Relaxed structures from a DFT study of interstitial C at the asymmetric 33.6° grain boundary (-2 -13 5)/(-3 -3 2) (Σ33) in bcc Mo

They can include metastable forms and reference structures, such as a clean host or a free molecule. Learned potentials proposed many of the starting structures, and made any amorphous part.

The boundary with its guest (C2Mo280), relaxed in r2SCAN:
282
Lattice="10.4499 0 0.0059 0 13.3676 -0.0065 4.5082 5.4402 31.8841" pbc="T T T"
Mo 2.849 9.285 0.106
Mo 8.075 9.286 0.108
Mo 3.327 1.111 0.341
Mo 8.552 1.112 0.341
Mo 3.799 6.314 0.563
Mo 9.025 6.314 0.564
Mo 4.272 11.514 0.781
Mo 9.497 11.513 0.782
Mo 4.75 3.34 1.01
Mo 9.975 3.339 1.011
Mo 5.227 8.543 1.226
Mo 10.452 8.542 1.225
Mo 0.475 0.372 1.457
Mo 5.7 0.372 1.459
Mo 0.955 5.567 1.679
Mo 6.179 5.568 1.68
Mo 1.423 10.774 1.914
Mo 6.647 10.774 1.914
Mo 1.9 2.602 2.135
Mo 7.125 2.599 2.136
Mo 2.378 7.798 2.341
Mo 7.603 7.796 2.342
Mo 2.851 13.002 2.585
Mo 8.077 12.999 2.583
Mo 3.331 4.825 2.795
Mo 8.561 4.823 2.8
Mo 3.791 10.031 3.016
Mo 9.016 10.028 3.014
Mo 4.274 1.859 3.262
Mo 9.5 1.859 3.268
Mo 4.749 7.053 3.466
Mo 9.974 7.051 3.468
Mo 5.215 12.252 3.692
Mo 10.44 12.25 3.69
Mo 5.721 4.084 3.928
Mo 10.936 4.083 3.932
Mo 0.945 9.279 4.129
Mo 6.17 9.279 4.13
Mo 1.419 1.116 4.356
Mo 6.652 1.109 4.358
Mo 1.895 6.295 4.571
Mo 7.124 6.292 4.575
Mo 2.366 11.517 4.843
Mo 7.587 11.509 4.842
Mo 2.862 3.368 5.049
Mo 8.09 3.357 5.055
Mo 3.325 8.544 5.237
Mo 8.547 8.54 5.239
Mo 3.801 13.746 5.51
Mo 9.031 13.738 5.507
Mo 4.285 5.549 5.677
Mo 9.507 5.537 5.694
Mo 4.696 10.742 5.908
Mo 9.919 10.736 5.902
Mo 5.225 2.631 6.148
Mo 10.442 2.631 6.195
Mo 5.696 7.81 6.361
Mo 10.922 7.815 6.355
Mo 6.165 12.996 6.558
Mo 11.374 12.985 6.563
Mo 1.447 4.802 6.874
Mo 6.705 4.79 6.897
Mo 1.88 9.964 7.029
Mo 7.095 9.961 7.034
Mo 7.628 1.945 7.233
Mo 2.331 1.955 7.193
Mo 2.857 7.065 7.369
Mo 8.082 7.068 7.374
Mo 3.202 12.43 7.808
Mo 8.432 12.374 7.788
Mo 3.852 4.034 8.132
Mo 9.067 4.044 8.179
Mo 9.436 9.105 8.249
Mo 4.208 9.094 8.252
Mo 5.303 6.295 8.434
Mo 10.514 6.306 8.434
Mo 10.294 14.4 8.402
Mo 5.09 14.578 8.378
Mo 5.446 11.424 8.592
Mo 10.686 11.39 8.608
Mo 2.598 6.024 9.645
Mo 7.837 6.024 9.649
Mo 2.672 1.663 9.696
C 4.5 2.833 9.671
Mo 2.739 10.64 9.72
Mo 7.962 10.626 9.731
Mo 7.927 14.985 9.714
Mo 6.415 3.772 9.987
Mo 11.606 3.794 9.961
Mo 6.576 8.388 10.008
Mo 11.804 8.381 9.985
Mo 6.669 12.8 10.357
Mo 11.867 12.815 10.372
Mo 10.272 6.036 10.943
Mo 5.062 6.091 10.954
Mo 5.133 10.48 11.003
Mo 10.361 10.476 11.011
Mo 10.357 15.021 10.972
Mo 5.204 14.868 11.12
Mo 3.679 3.805 11.432
Mo 8.882 3.814 11.522
Mo 3.679 8.282 11.487
Mo 8.915 8.271 11.487
Mo 3.752 12.747 11.575
Mo 8.994 12.767 11.554
Mo 2.212 6.064 12.207
Mo 7.441 6.056 12.218
Mo 2.278 10.508 12.306
Mo 7.508 10.506 12.31
Mo 2.275 14.993 12.295
Mo 7.526 14.993 12.319
Mo 6.054 3.834 12.884
Mo 11.298 3.843 12.877
Mo 6.064 8.276 12.874
Mo 11.288 8.272 12.874
Mo 6.098 12.714 12.987
Mo 11.307 12.747 12.966
Mo 4.606 6.04 13.552
Mo 9.836 6.053 13.562
Mo 4.642 10.497 13.616
Mo 9.869 10.504 13.615
Mo 4.627 14.981 13.646
Mo 9.871 14.983 13.608
Mo 3.21 3.841 14.24
Mo 8.443 3.846 14.242
Mo 3.213 8.271 14.229
Mo 8.439 8.27 14.226
Mo 3.233 12.742 14.281
Mo 8.463 12.743 14.281
Mo 6.995 6.057 14.903
Mo 12.226 6.057 14.901
Mo 12.244 10.502 14.944
Mo 7.023 10.497 14.951
Mo 7.02 14.966 14.96
Mo 12.234 14.972 14.958
Mo 5.592 3.828 15.592
Mo 10.813 3.83 15.58
Mo 5.584 8.276 15.586
Mo 10.813 8.281 15.587
Mo 5.605 12.728 15.633
Mo 10.832 12.736 15.63
Mo 4.144 6.056 16.254
Mo 9.371 6.065 16.252
Mo 4.163 10.511 16.297
Mo 9.392 10.516 16.298
Mo 4.163 14.962 16.305
Mo 9.384 14.964 16.292
Mo 2.742 3.821 16.927
Mo 7.956 3.826 16.924
Mo 2.732 8.29 16.94
Mo 7.953 8.295 16.933
Mo 2.75 12.736 16.983
Mo 7.981 12.736 16.981
Mo 6.513 6.049 17.603
Mo 11.743 6.051 17.603
Mo 6.533 14.946 17.642
Mo 11.766 14.952 17.644
Mo 6.537 10.522 17.659
Mo 11.763 10.521 17.655
Mo 10.349 3.811 18.238
Mo 5.105 3.809 18.276
Mo 5.107 8.288 18.27
Mo 10.334 8.296 18.268
Mo 5.14 12.739 18.322
Mo 10.37 12.753 18.332
Mo 3.669 6.045 18.918
Mo 8.878 6.078 18.897
Mo 3.688 10.52 19.011
Mo 8.912 10.517 19.011
Mo 3.678 14.949 19.007
Mo 8.922 14.958 19
Mo 7.45 3.8 19.566
Mo 12.701 3.8 19.589
Mo 7.468 8.287 19.574
Mo 12.698 8.284 19.579
Mo 7.535 12.737 19.667
Mo 12.764 12.728 19.677
Mo 5.982 6.026 20.33
Mo 11.224 6.045 20.309
Mo 6.061 10.521 20.398
Mo 11.297 10.511 20.398
Mo 6.094 14.978 20.362
Mo 11.297 14.987 20.452
Mo 9.772 3.925 20.764
Mo 4.619 3.772 20.913
Mo 4.615 8.316 20.873
Mo 9.843 8.312 20.882
Mo 9.914 12.702 20.93
Mo 4.704 12.757 20.942
Mo 3.109 5.977 21.512
Mo 8.307 5.993 21.528
Mo 3.172 10.412 21.899
Mo 8.4 10.405 21.877
Mo 3.37 14.998 21.923
Mo 8.561 15.02 21.897
Mo 7.049 3.808 22.17
Mo 7.014 8.167 22.154
Mo 12.237 8.152 22.165
Mo 7.139 12.769 22.235
Mo 12.378 12.768 22.24
C 10.458 15.975 22.213
Mo 12.304 17.129 22.188
Mo 4.29 7.402 23.276
Mo 9.53 7.369 23.292
Mo 9.673 12.498 23.45
Mo 9.886 4.214 23.507
Mo 4.682 4.392 23.482
Mo 4.462 12.486 23.45
Mo 5.54 9.688 23.635
Mo 10.768 9.699 23.632
Mo 5.909 14.749 23.705
Mo 11.124 14.758 23.752
Mo 6.544 6.419 24.096
Mo 11.774 6.362 24.076
Mo 6.894 11.724 24.51
Mo 12.119 11.728 24.516
Mo 7.348 16.847 24.651
Mo 12.645 16.837 24.692
Mo 7.881 8.831 24.851
Mo 13.096 8.828 24.855
Mo 8.271 14.002 24.987
Mo 13.529 13.99 25.01
Mo 3.602 5.807 25.321
Mo 8.811 5.797 25.326
Mo 4.054 10.977 25.53
Mo 9.28 10.982 25.523
Mo 4.534 16.161 25.69
Mo 9.751 16.161 25.736
Mo 5.057 8.057 25.982
Mo 10.28 8.051 25.976
Mo 10.691 13.243 26.208
Mo 5.469 13.255 26.19
Mo 11.175 5.046 26.374
Mo 5.945 5.055 26.378
Mo 11.651 10.248 26.647
Mo 6.429 10.253 26.645
Mo 6.885 15.436 26.83
Mo 12.114 15.424 26.836
Mo 7.389 7.283 27.043
Mo 12.61 7.275 27.041
Mo 7.852 12.5 27.309
Mo 13.081 12.498 27.314
Mo 8.324 17.683 27.526
Mo 13.557 17.676 27.528
Mo 8.806 9.513 27.754
Mo 14.031 9.514 27.755
Mo 4.04 14.71 27.952
Mo 9.255 14.709 27.957
Mo 4.536 6.542 28.194
Mo 9.76 6.54 28.192
Mo 5.002 11.741 28.417
Mo 10.227 11.739 28.418
Mo 5.476 16.933 28.616
Mo 10.702 16.934 28.622
Mo 5.96 8.764 28.871
Mo 11.185 8.761 28.868
Mo 6.415 13.969 29.084
Mo 11.645 13.968 29.09
Mo 6.899 5.793 29.301
Mo 12.125 5.791 29.299
Mo 7.373 10.996 29.542
Mo 12.598 10.994 29.543
Mo 7.851 16.193 29.748
Mo 13.076 16.191 29.75
Mo 8.329 8.019 29.97
Mo 13.553 8.018 29.97
Mo 8.797 13.225 30.205
Mo 14.021 13.225 30.205
Mo 9.276 18.42 30.426
Mo 14.501 18.421 30.427
Mo 9.749 10.25 30.658
Mo 4.524 10.25 30.66
Mo 5.001 15.453 30.873
Mo 10.226 15.452 30.874
Mo 5.479 7.279 31.102
Mo 10.704 7.279 31.103
Mo 5.951 12.479 31.32
Mo 11.177 12.478 31.321
Mo 6.424 17.68 31.543
Mo 11.649 17.681 31.544
Mo 6.901 9.507 31.776
Mo 12.127 9.507 31.779
